Relaxed surfaces of CuMg2InSe4 (Cm)

Miller indices refer to the conventional cell with roughly a = 15.5 Å, b = 4.2 Å, c = 7.3 Å, beta = 118.0°. A slab's termination, or an adsorbate's site, needn't be the most stable one. Unless it was free, the lattice is the bulk crystal's, which may come from another functional.

A (11-2) slab (4 Cu, 4 In, 8 Mg and 16 Se atoms), relaxed in r2SCAN+rVV10 with the first 13 atoms held:
32
Lattice="7.9098 0 0 -2.4518 9.5396 0 0 0 24.927" pbc="T T F"
Mg 4.88 3.423 10.494
In 4.141 9.24 10.737
Se 7.202 2.268 10.842
Se -1.496 8.013 11.187
Mg 2.794 0.183 11.753
Cu 2.171 6.002 11.947
Se 2.418 8.366 12.428
Se 4.201 4.772 12.499
Mg 5.973 6.423 13.158
In -0.224 2.7 13.401
Se 0.385 5.268 13.506
Se 2.048 1.473 13.851
Mg 3.887 3.182 14.417
Se 0.606 7.387 7.011
Mg 1.486 9.458 8.021
Se 3.936 8.859 8.203
In 2.808 6.407 8.326
Se 4.995 4.984 8.369
Mg -0.938 6.544 8.951
Se 3.229 1.62 9.714
Se 1.143 5.272 9.948
Cu 1.379 2.982 9.987
Cu 3.075 8.681 14.713
Se 5.904 1.623 14.902
Se 5.291 7.755 15.227
Mg -0.476 9.013 15.435
In 1.076 5.651 16.076
Cu 6.563 3.173 16.406
Se 1.586 8.153 16.485
Se 3.154 4.206 16.644
Mg 5.128 5.745 16.721
Se -0.704 4.816 17.802

A (31-1) slab (4 Cu, 4 In, 8 Mg and 16 Se atoms), relaxed in r2SCAN+rVV10 with the first 12 atoms held:
32
Lattice="7.9018 0 0 -2.1655 8.0149 0 0 0 26.8816" pbc="T T F"
Se 6.06 6.006 11.619
Se 7.304 1.736 11.767
Se 2.161 6.94 12.242
Se 3.2 2.934 12.256
Mg 5.022 1.32 12.874
Mg 3.945 5.228 12.949
Cu 1.086 2.444 13.363
In -0.025 6.262 13.519
Se 1.418 0.444 14.794
Se 0.496 4.188 14.942
Se 5.421 1.377 15.416
Se 4.294 5.387 15.43
In 4.937 1.106 8.262
Se 4.127 7.037 8.443
Se 4.932 3.615 8.492
Se 2.5 0.459 8.768
Se 0.953 4.345 8.803
Mg 1.78 6.548 9.676
Mg 2.694 2.811 9.78
In 6.84 3.831 10.276
Cu 5.089 7.899 10.355
Mg 6.099 3.779 16.13
Mg 5.039 7.683 16.107
Cu 2.264 4.594 16.526
In 3.202 0.857 16.682
Se 1.484 6.564 17.872
Se 2.773 2.9 18.155
Mg 0.401 2.436 18.545
Cu 3.439 7.307 18.635
Se 6.251 3.76 18.724
Se 5.571 7.975 18.706
Mg -0.766 6.028 18.776

A (401) slab (5 Cu, 5 In, 10 Mg and 20 Se atoms), relaxed in r2SCAN+rVV10 with the first 16 atoms held:
40
Lattice="4.158 0 0 2.079 19.1919 0 0 0 26.0726" pbc="T T F"
Se 2.079 9.337 10.995
In 2.079 17.076 11.095
Se 4.158 0.444 11.302
Mg 4.158 7.861 11.345
Se 4.158 12.703 12.209
Cu 2.079 1.01 12.416
Se 2.079 3.491 12.435
Mg 2.079 11.351 12.594
Se 2.079 16.067 13.514
In 4.158 4.614 13.615
Se 4.158 7.174 13.821
Mg 4.158 14.591 13.864
Se 2.079 0.241 14.728
Cu 2.079 7.739 14.935
Se 2.079 10.221 14.955
Mg 2.079 18.081 15.114
Se 4.158 9.408 7.238
Se 2.079 18.242 7.157
Mg 4.158 17.222 7.904
Se 2.079 2.492 8.216
Cu 4.158 7.496 8.413
In 2.079 10.429 8.501
Mg 4.158 1.158 8.64
Se 2.079 12.952 8.687
Mg 2.079 4.308 9.839
Cu 4.158 13.254 9.791
Se 4.158 5.804 9.904
Se 4.158 15.832 10.07
In 4.158 11.494 16.05
Se 4.158 3.769 16.059
Cu 2.079 15.075 16.094
Mg 2.079 2.297 16.382
Mg 4.158 6.268 16.439
Se 4.158 14.041 16.383
Se 2.079 7.047 17.474
Se 2.079 17.001 17.537
In 4.158 18.603 17.767
Mg 2.079 9.481 17.885
Se 4.158 10.718 18.528
Se 2.079 1.615 18.788

A (71-1) slab (6 Cu, 6 In, 12 Mg and 24 Se atoms), relaxed in r2SCAN+rVV10 with the first 16 atoms held:
48
Lattice="8.3023 0 0 -2.1038 12.7179 0 0 0 24.5968" pbc="T T F"
Se -0.074 10.702 10.978
Se 4.373 10.85 11.063
Mg 6.261 6.347 11.272
Mg 2.208 6.367 11.347
Se 0.09 4.908 11.371
Se 4.228 4.878 11.404
Cu 6.232 0.498 11.542
In 2.256 0.509 11.715
Se -0.053 1.038 12.882
Se 4.394 1.186 12.967
Mg 4.179 9.401 13.176
Se 2.146 7.932 13.308
Se 6.31 7.962 13.275
Mg 0.126 9.421 13.251
Cu 4.15 3.552 13.446
In 0.174 3.563 13.619
Se 3.318 4.467 7.239
Se 0.861 4.606 7.233
Se 6.196 11.124 7.253
Se 2.191 11.336 7.487
Mg -0.084 12.159 8.127
Mg 4.356 12.399 8.29
Cu 0.069 6.413 8.4
In 4.207 6.44 8.667
Se 6.445 7.627 8.998
Se 1.973 7.68 9.136
Se 2.078 1.661 9.407
Se 6.305 1.91 9.436
Mg 0.102 3.3 9.372
Mg 4.129 3.146 9.469
Cu 6.217 10.436 9.516
In 2.24 10.206 9.787
Se 6.166 4.129 14.68
Se 2.315 4.402 14.76
Se 0.053 11.121 15.125
Se 4.236 10.924 15.224
Mg 6.206 12.496 15.228
Mg 2.236 12.472 15.27
Cu 2.164 6.852 15.527
In 6.313 6.641 15.605
Cu -0.133 9.187 16.345
Mg 2.273 2.573 16.514
Mg 6.282 2.521 16.663
Se 0.198 7.019 16.895
Se 4.147 7.05 16.852
Se 0.143 1.443 17.129
Se 4.247 1.297 17.289
In 5.509 9.467 17.488

A (71-1) slab (12 Cu, 12 In, 24 Mg and 48 Se atoms), relaxed in r2SCAN+rVV10 with the first 36 atoms held:
96
Lattice="12.8907 0 0 2.7099 16.3819 0 0 0 25.7639" pbc="T T F"
Cu 10.888 6.629 10.805
Cu 12.243 14.82 10.805
In 10.193 2.359 10.978
In 11.548 10.55 10.978
Se 11.091 4.551 12.145
Se 12.446 12.742 12.145
Se 10.512 0.139 12.23
Se 11.867 8.33 12.23
Mg 7.116 7.202 12.439
Mg 8.471 15.393 12.439
Mg 6.442 3.007 12.514
Se 5.348 5.334 12.538
Mg 7.797 11.198 12.514
Se 6.703 13.525 12.538
Se 4.644 1.257 12.571
Se 5.999 9.448 12.571
Cu 14.241 8.185 12.709
Cu 15.596 16.376 12.709
In 0.655 3.915 12.882
In 2.01 12.106 12.882
Se 1.553 6.107 14.049
Se 2.908 14.298 14.049
Se 0.974 1.695 14.134
Se 2.329 9.886 14.134
Mg 9.114 0.568 14.343
Mg 10.469 8.758 14.343
Mg 9.795 4.563 14.418
Se 8.701 6.89 14.442
Mg 11.15 12.754 14.418
Se 10.056 15.081 14.442
Se 7.997 2.813 14.475
Se 9.352 11.004 14.475
Cu 3.348 1.551 14.613
Cu 4.703 9.741 14.613
In 4.008 5.471 14.786
In 5.363 13.662 14.786
Se 5.594 9.416 8.261
Se 6.29 13.175 8.343
Se 4.505 2.367 8.417
Se 4.986 4.867 8.355
In 6.557 15.728 8.389
Se 11.757 6.471 8.52
Se 13.201 14.648 8.566
Se 11.375 2.187 8.709
Se 12.665 10.404 8.671
Mg 12.535 4.325 9.329
Mg 13.961 12.453 9.284
Mg 13.366 8.083 9.431
Cu 6.916 5.219 9.548
Cu 8.236 13.545 9.548
In 7.633 9.146 9.582
Mg 14.742 16.271 9.566
In 6.273 1.062 9.787
Se 7.79 3.096 10.318
Se 8.473 6.822 10.304
Se 9.076 11.248 10.255
Se 9.85 15.067 10.281
Mg 3.785 5.636 10.482
Mg 4.414 9.606 10.481
Mg 3.017 1.673 10.592
Se 1.844 3.905 10.584
Se 3.219 11.93 10.585
Mg 5.064 13.67 10.555
Se 4.146 16.061 10.622
Se 2.625 7.849 10.674
Se 4.958 7.636 15.875
Se 6.356 15.834 15.867
Se 4.381 3.222 15.958
Se 5.753 11.404 15.952
Se 11.462 4.301 16.307
Se 12.806 12.493 16.313
Se 10.604 0.268 16.395
Mg 12.512 1.971 16.378
Mg 13.099 6.318 16.424
Se 11.855 8.464 16.432
Mg 13.752 10.085 16.413
Mg 14.495 14.385 16.451
Cu 6.75 3.061 16.603
Cu 8.12 11.118 16.618
In 7.502 7.2 16.784
In 8.855 15.245 16.797
Cu 10.794 12.693 17.353
Cu 9.506 4.35 17.511
Mg 2.608 3.595 17.742
Mg 3.335 7.8 17.836
Mg 3.998 11.718 17.768
Mg 4.708 15.985 17.807
Se 6.604 1.088 18.015
Se 7.374 4.907 18.027
Se 7.819 9.329 18.082
Se 8.693 13.022 18.057
In 9.186 1.825 18.29
Se 1.867 5.875 18.306
Se 3.281 14.04 18.302
Se 1.072 1.787 18.454
Se 2.402 9.984 18.459

A (710) slab (6 Cu, 6 In, 12 Mg and 24 Se atoms), relaxed in r2SCAN+rVV10 with the first 20 atoms held:
48
Lattice="7.186 0 0 3.5841 16.033 0 0 0 24.4419" pbc="T T F"
Mg 2.446 1.389 10.187
Se 7.29 15.18 10.292
Cu 3.591 8.479 10.66
Se 2.671 6.237 10.765
Mg 9.737 15.513 11.011
Se 3.682 13.275 11.125
In 7.387 6.533 11.405
Se 5.922 4.348 11.632
Mg 6.031 13.648 11.932
Se 7.29 11.406 12.037
Cu 3.591 4.705 12.405
Se 2.671 2.463 12.51
Mg 9.737 11.738 12.756
Se 3.682 9.501 12.87
In 7.387 2.759 13.15
Se 5.922 0.573 13.377
Mg 6.031 9.874 13.676
Se 7.29 7.632 13.782
Cu 3.591 0.931 14.15
Se 6.255 14.722 14.255
Se 9.869 13.64 6.905
Se 7.451 5.097 7.62
Se 5.941 11.86 8.005
Cu 10.476 15.458 8.089
In 7.752 13.633 8.256
Se 3.767 2.638 8.382
Mg 8.003 7.413 8.422
Se 2.328 9.455 8.747
Mg 2.367 4.571 8.818
Cu 3.919 12.958 8.798
Mg 6.031 3.475 9.049
Se 7.244 1.197 9.454
In 7.28 10.322 9.689
Se 5.89 8.069 9.828
Mg 5.931 5.67 14.546
Se 3.495 5.757 14.608
Mg 2.505 8.098 14.702
Se 9.533 12.885 15.038
Cu 7.123 12.76 15.177
In 3.863 15.088 15.177
Mg 2.622 3.614 15.501
Se 7.211 3.766 15.572
Se 6.25 10.816 16.055
In 3.72 10.927 16.124
Se 3.403 1.595 16.513
Mg 5.832 1.665 16.49
Se 2.283 9.109 16.956
Se 3.651 15.974 17.473

A (511) slab (6 Cu, 6 In, 12 Mg and 24 Se atoms), relaxed in r2SCAN+rVV10 with the first 20 atoms held:
48
Lattice="8.3023 0 0 2.0884 12.7254 0 0 0 25.7983" pbc="T T F"
Se 2.312 1.968 10.778
Cu 4.15 3.551 10.788
Se 2.173 7.871 11.017
Se 6.31 7.855 10.976
Mg 4.29 7.25 12.337
Mg 8.343 7.326 12.352
In 6.394 0.336 12.625
Se 6.173 11.781 12.585
Cu 2.067 0.496 12.691
Se 2.318 11.639 12.681
Se 4.228 4.8 12.879
Se 8.393 4.816 12.92
Mg 2.208 4.195 14.24
Mg 6.261 4.271 14.255
Se 4.091 8.726 14.488
In 6.4 10.006 14.528
Se 8.538 8.584 14.584
Cu 2.073 10.167 14.594
Se 2.146 1.745 14.781
Se 6.31 1.762 14.823
Se 8.426 1.481 7.466
Se 8.307 5.264 8.638
Mg 6.612 0.34 8.715
Se 4.499 4.759 8.7
Mg 1.903 0.356 8.831
Se 4.277 10.668 8.866
Se 8.404 10.68 9
In 2.371 5.818 9.452
Cu 6.254 5.98 9.571
In 8.43 2.928 9.686
Mg 6.295 10.323 10.307
Mg 2.235 10.378 10.321
Se 6.096 2.012 10.638
Cu 8.292 6.135 14.979
Mg 4.232 0.99 16.151
Mg 8.36 1.052 16.153
Se 1.996 5.651 16.394
Se 6.519 5.595 16.55
In 4.34 6.912 16.479
Se 10.141 11.338 16.742
Se 6.436 11.227 16.815
Mg 1.476 8.816 16.911
Mg 4.112 10.506 17.307
Cu 6.276 3.463 17.525
In 2.137 3.281 17.56
Se 4.359 2.369 18.33
Se 8.217 2.382 18.34
Se 3.468 8.339 18.457

A (511) slab (9 Cu, 9 In, 18 Mg and 36 Se atoms), relaxed in r2SCAN+rVV10 with the first 16 atoms held:
72
Lattice="8.3023 0 0 2.0884 12.7254 0 0 0 31.5069" pbc="T T F"
Mg 2.208 4.195 14.24
Mg 6.261 4.271 14.255
Se 4.091 8.726 14.488
In 6.4 10.006 14.528
Se 8.538 8.584 14.584
Cu 2.073 10.167 14.594
Se 2.146 1.745 14.781
Se 6.31 1.762 14.823
Mg 8.428 1.14 16.143
Mg 4.179 1.216 16.157
Se 2.008 5.671 16.391
In 4.317 6.952 16.431
Se 6.455 5.529 16.487
Cu 8.293 7.112 16.496
Se 2.152 11.416 16.684
Se 6.316 11.432 16.725
Se 8.416 1.654 7.626
Se 4.557 4.956 8.712
Se 8.286 5.343 8.729
Mg 6.611 0.42 8.757
Mg 1.856 0.433 8.926
Se 4.264 10.734 8.906
Se 8.39 10.746 8.993
In 2.363 5.875 9.517
Cu 6.271 6.179 9.692
In 8.37 3.061 9.943
Mg 2.202 10.337 10.305
Mg 6.297 10.367 10.318
Se 6.003 2.056 10.691
Cu 4.056 3.735 10.695
Se 2.302 2.043 10.866
Se 2.193 7.871 11.164
Se 6.389 7.974 11.192
Mg 8.385 7.1 12.438
Mg 4.333 7.244 12.356
In 6.381 0.316 12.603
Se 6.152 11.772 12.613
Cu 2.026 0.477 12.674
Se 2.301 11.607 12.652
Se 8.382 4.626 12.876
Se 4.227 4.807 12.919
Mg 4.198 10.774 17.945
Mg 8.424 10.759 17.97
Se 8.214 2.625 18.336
In 2.235 3.896 18.273
Se 4.392 2.492 18.418
Cu 6.21 4.079 18.372
Se 8.405 8.331 18.612
Se 4.183 8.316 18.695
Mg 6.359 7.546 19.771
Mg 2.059 7.761 20.052
Se 4.41 12.189 20.213
Se 8.271 12.244 20.185
In 8.433 0.925 20.297
Cu 4.419 1.197 20.414
Se 2.046 5.243 20.539
Se 6.264 5.173 20.724
Cu 4.086 10.206 21.409
Se 6.126 9.052 21.919
Mg 8.396 4.47 22.046
Mg 4.064 4.646 21.969
In 8.369 10.438 22.162
Se 2.245 9.085 22.306
Se 3.91 2.2 22.541
Mg 5.502 12.451 22.604
Se 8.495 1.963 22.667
Mg 6.143 1.259 23.098
In 6.251 6.781 23.254
Cu 2.098 6.982 23.381
Se 7.454 11.809 24.148
Se 4.045 5.941 24.172
Se 8.46 5.923 24.16
